Relaxed structures from a DFT study of interstitial F in amorphous In-Ga-Zn oxide (In:Ga:Zn = 3:2:1)

They can include metastable forms and reference structures, such as a clean host or a free molecule. Learned potentials proposed many of the starting structures, and made any amorphous part.

A periodic cell (FGa24In36O102Zn12, charge -1), relaxed in r2SCAN:
175
Lattice="13.0706 0 0 0 13.0706 0 0 0 13.0706" pbc="T T T"
Zn 5.883 8.234 0.004
O 6.975 12.328 0.107
Ga 10.964 2.062 0.157
O 12.106 9.237 0.227
O 10.376 12.166 0.262
Ga 5.462 11.271 0.397
Zn 8.193 2.547 0.72
O 8.765 9.23 0.731
In 12.234 11.349 0.675
O 6.283 1.805 0.89
O 0.603 3.102 0.92
O 10.298 3.654 0.928
O 3.227 1.352 1.025
O 4.534 4.037 1.098
Ga 7.848 5.865 1.123
Zn 0.632 8.33 1.128
O 3.83 11.763 1.14
Zn 4.557 5.978 1.17
In 10.51 8.08 1.265
O 5.923 9.757 1.364
O 6.44 6.908 1.497
O 0.866 12.3 1.511
Ga 0.046 5.346 1.574
O 11.478 1.183 1.676
In 2.583 3.451 1.654
O 7.699 4.144 1.668
O 9.643 6.093 1.69
Ga 7.124 0.143 1.789
In 3.81 9.475 2.076
O 1.792 5.4 2.168
O 12.381 7.103 2.154
O 8.512 1.288 2.289
O 1.699 9.377 2.33
O 8.262 11.702 2.291
Ga 4.091 0.359 2.384
In 10.048 12.788 2.376
In 6.008 3.349 2.513
O 4.061 7.358 2.518
In 7.783 9.756 2.522
O 11.38 11.126 2.639
Ga 10.237 4.505 2.667
In 12.785 2.368 2.766
O 12.142 4.413 2.876
O 5.725 12.625 2.875
O 4.681 1.942 3.304
O 9.882 8.621 3.298
Ga 1.186 12.451 3.284
Zn 2.537 6.618 3.484
O 1.665 2.952 3.565
O 5.034 4.937 3.565
In 5.908 6.893 3.714
O 2.861 13.063 3.748
O 7.28 8.451 3.947
Ga 11.105 9.886 3.949
O 0.087 0.735 4.033
Ga 12.152 6.98 4.038
O 4.381 10.033 3.986
O 7.785 5.878 4.141
Ga 1.138 9.494 4.122
Zn 8.87 1.877 4.191
O 9.975 3.465 4.154
O 12.495 8.76 4.384
O 0.551 11.188 4.393
O 9.866 0.141 4.52
Ga 8.956 7.275 4.5
O 7.058 2.74 4.576
O 10.588 6.199 4.598
Zn 1.004 4.358 4.748
Zn 2.34 1.591 4.8
O 2.193 8.143 4.823
In 5.508 11.565 4.766
Ga 5.522 1.778 4.945
O 0.408 6.167 4.933
Ga 4.364 4.518 5.197
O 7.475 10.874 5.202
In 11.908 12.649 5.244
O 2.775 5.432 5.284
O 10.812 10.795 5.485
O 3.988 2.713 5.612
Zn 7.505 4.557 5.566
O 5.332 7.559 5.715
Zn 3.836 9.003 5.712
O 5.797 0.27 5.902
O 12.788 3.562 5.979
In 10.842 4.454 5.952
F 2.514 10.615 6.035
In 6.842 9.01 6.094
In 9.062 11.752 6.118
Ga 1.752 6.833 6.184
O 8.694 8.004 6.164
O 5.718 4.847 6.374
O 11.486 1.249 6.563
O 5.148 10.349 6.586
O 1.752 1.414 6.672
O 8.948 4.49 6.822
Ga 0.046 2.071 7.039
O 12.757 11.932 7.015
O 8.781 0.394 7.322
O 3.181 7.689 7.3
In 4.747 6.284 7.527
In 1.679 11.86 7.466
In 3.501 2.667 7.628
O 0.828 6.685 7.741
O 11.257 8.276 7.726
In 6.774 0.657 7.802
In 11.973 10.18 7.77
O 9.749 10.662 7.938
Ga 10.406 1.109 8.008
O 5.569 2.307 8.094
O 11.292 4.983 8.116
In 9.239 8.527 8.1
O 7.196 9.069 8.24
Ga 4.894 11.053 8.246
O 3.539 4.674 8.279
O 3.544 12.312 8.31
Zn 12.102 6.711 8.375
O 1.068 9.886 8.422
O 12.784 2.014 8.855
In 9.206 4.908 8.889
O 6.27 12.072 8.895
In 1.911 7.961 8.98
O 9.892 2.548 9.052
O 5.488 6.836 9.373
O 1.103 12.581 9.393
O 2.825 2.314 9.482
O 4.63 9.663 9.494
O 10.783 0.061 9.586
Ga 6.256 3.024 9.649
O 9.008 7.026 9.578
Ga 6.131 8.546 9.599
In 11.86 3.606 9.734
O 7.318 4.505 9.658
Zn 9.86 11.253 9.78
O 7.208 1.45 10.007
O 11.864 10.426 9.965
In 2.977 0.368 10.101
O 12.71 7.455 10.223
In 2.98 4.285 10.29
In 0.929 10.702 10.42
In 12.717 0.474 10.506
O 2.48 6.376 10.534
In 9.209 1.186 10.574
O 0.642 4.135 10.725
O 10.366 4.616 10.691
O 2.309 9.004 10.798
O 8.508 12.205 10.905
In 6.4 12.68 10.939
O 5.16 3.779 10.978
In 6.227 5.734 11.035
O 9.434 9.552 11.038
In 11.465 8.811 11.217
Ga 3.876 10.115 11.215
Ga 8.695 7.738 11.295
O 6.854 8.163 11.309
O 2.781 11.605 11.333
O 4.667 0.742 11.366
In 0.525 6.1 11.492
O 1.489 1.111 11.65
O 12.071 2.155 11.739
O 5.516 10.88 11.675
Ga 3.064 7.513 11.996
O 0.105 11.891 11.973
Ga 0.927 2.828 12.144
O 2.702 3.548 12.301
O 8.031 5.924 12.309
O 10.291 7.354 12.284
O 4.699 6.549 12.352
O 9.305 1.758 12.487
In 4.601 2.417 12.638
In 10.276 5.24 12.587
In 8.799 11.028 12.671
O 3.921 9.022 12.835
O 12.347 5.434 12.996
O 1.552 7.18 12.994
In 2.173 12.741 13.05

A periodic cell (FGa24In36O102Zn12, charge -1), relaxed in HSE06:
175
Lattice="13.0706 0 0 0 13.0706 0 0 0 13.0706" pbc="T T T"
Ga 10.948 2.051 0.141
O 6.996 12.291 0.142
O 12.094 9.24 0.227
O 10.348 12.151 0.286
Ga 5.457 11.271 0.398
Zn 8.163 2.512 0.7
O 8.781 9.255 0.74
In 12.216 11.357 0.662
O 6.262 1.788 0.884
O 0.614 3.056 0.901
O 10.284 3.653 0.891
O 3.228 1.354 1.021
O 4.506 4.029 1.104
Ga 7.846 5.852 1.106
Zn 0.63 8.344 1.124
O 3.838 11.777 1.139
Zn 4.571 5.975 1.181
In 10.502 8.08 1.269
O 5.911 9.753 1.359
O 6.45 6.903 1.496
O 0.863 12.291 1.482
In 2.561 3.455 1.635
O 7.669 4.131 1.627
Ga 0.029 5.379 1.591
O 11.449 1.194 1.672
O 9.638 6.08 1.68
Ga 7.127 0.115 1.816
O 1.785 5.404 2.135
In 3.826 9.461 2.097
O 12.367 7.116 2.164
O 8.505 1.275 2.28
O 1.726 9.356 2.337
Ga 4.093 0.367 2.384
O 8.251 11.704 2.395
In 10.043 12.781 2.392
In 5.993 3.346 2.496
O 4.074 7.355 2.538
In 7.769 9.758 2.494
Ga 10.232 4.474 2.62
O 11.381 11.13 2.622
In 12.791 2.357 2.73
O 12.128 4.392 2.845
O 5.716 12.632 2.895
O 4.691 1.944 3.305
O 9.912 8.613 3.298
Ga 1.177 12.47 3.256
O 1.643 2.971 3.547
Zn 2.529 6.606 3.484
O 5.075 4.948 3.566
O 2.838 0.029 3.726
In 5.935 6.906 3.718
O 7.289 8.482 3.94
Ga 11.122 9.898 3.936
O 0.064 0.734 4.005
O 4.398 10.061 3.983
O 9.937 3.518 4.145
Ga 12.157 7.008 4.053
Ga 1.161 9.503 4.126
Zn 8.88 1.893 4.172
O 7.803 5.913 4.154
O 12.514 8.782 4.384
O 0.561 11.195 4.353
O 9.89 0.166 4.525
Ga 8.975 7.301 4.51
O 7.064 2.749 4.569
O 10.615 6.253 4.671
Zn 2.366 1.633 4.783
Zn 0.971 4.35 4.762
O 2.213 8.15 4.829
In 5.534 11.57 4.778
Ga 5.54 1.787 4.94
O 0.463 6.19 4.863
Ga 4.383 4.532 5.186
O 2.783 5.42 5.287
O 7.468 10.893 5.275
In 11.94 12.641 5.25
O 10.809 10.822 5.456
O 4.032 2.732 5.61
Zn 7.507 4.569 5.559
O 5.353 7.573 5.714
Zn 3.862 8.996 5.692
O 5.807 0.28 5.898
O 12.716 3.601 5.983
In 10.803 4.495 5.954
F 2.485 10.566 6.023
In 6.846 9.021 6.103
In 9.081 11.77 6.106
Ga 1.776 6.834 6.174
O 8.689 8.03 6.164
O 5.717 4.876 6.374
O 11.532 1.198 6.598
O 1.763 1.61 6.648
O 5.14 10.353 6.59
O 8.938 4.511 6.842
Ga 0.037 2.127 7.049
O 12.797 11.85 6.987
O 8.784 0.387 7.327
O 3.196 7.662 7.316
In 4.759 6.279 7.544
In 1.679 11.722 7.525
In 3.504 2.694 7.618
O 0.823 6.712 7.715
O 11.247 8.273 7.74
In 6.778 0.662 7.793
In 11.96 10.162 7.796
O 9.763 10.656 7.931
Ga 10.413 1.097 8.012
O 5.575 2.303 8.095
O 11.275 4.986 8.147
In 9.235 8.525 8.093
O 7.201 9.067 8.245
O 3.553 4.675 8.303
Ga 4.902 11.047 8.252
O 3.516 12.264 8.327
Zn 12.105 6.71 8.386
O 1.061 9.843 8.464
O 12.779 2.031 8.864
In 9.199 4.914 8.904
O 6.249 12.1 8.892
In 1.924 7.931 8.984
O 9.893 2.528 9.053
O 5.513 6.833 9.379
O 1.09 12.556 9.398
O 2.855 2.3 9.473
O 4.65 9.667 9.509
O 10.78 0.053 9.593
O 9.009 7.032 9.576
Ga 6.142 8.544 9.605
Ga 6.255 3.016 9.651
In 11.843 3.604 9.745
O 7.316 4.497 9.665
Zn 9.855 11.245 9.775
O 7.205 1.445 10.011
O 11.871 10.391 9.975
In 2.962 0.361 10.094
In 2.979 4.262 10.292
O 12.69 7.423 10.253
In 0.92 10.689 10.449
In 12.713 0.465 10.498
O 2.477 6.358 10.539
In 9.2 1.177 10.563
O 0.626 4.129 10.738
O 10.342 4.587 10.705
O 2.318 8.992 10.785
O 8.49 12.201 10.9
In 6.39 12.685 10.933
O 5.169 3.768 10.988
In 6.219 5.717 11.035
O 9.444 9.55 11.049
In 11.46 8.793 11.227
Ga 3.873 10.118 11.217
Ga 8.688 7.734 11.29
O 6.863 8.193 11.312
O 2.76 11.595 11.345
O 4.657 0.735 11.36
In 0.535 6.087 11.505
O 1.488 1.088 11.641
O 12.07 2.13 11.736
O 5.498 10.912 11.677
Ga 3.064 7.513 11.992
O 0.062 11.885 11.956
Ga 0.925 2.804 12.131
O 2.703 3.523 12.28
O 8.015 5.936 12.294
O 10.275 7.354 12.296
O 4.701 6.545 12.351
O 9.298 1.75 12.465
In 4.591 2.404 12.638
In 10.288 5.25 12.579
In 8.803 11.023 12.646
O 3.927 9.02 12.823
O 12.35 5.441 13.006
O 1.546 7.198 12.978
Zn 5.875 8.224 13.067
In 2.189 12.748 13.054
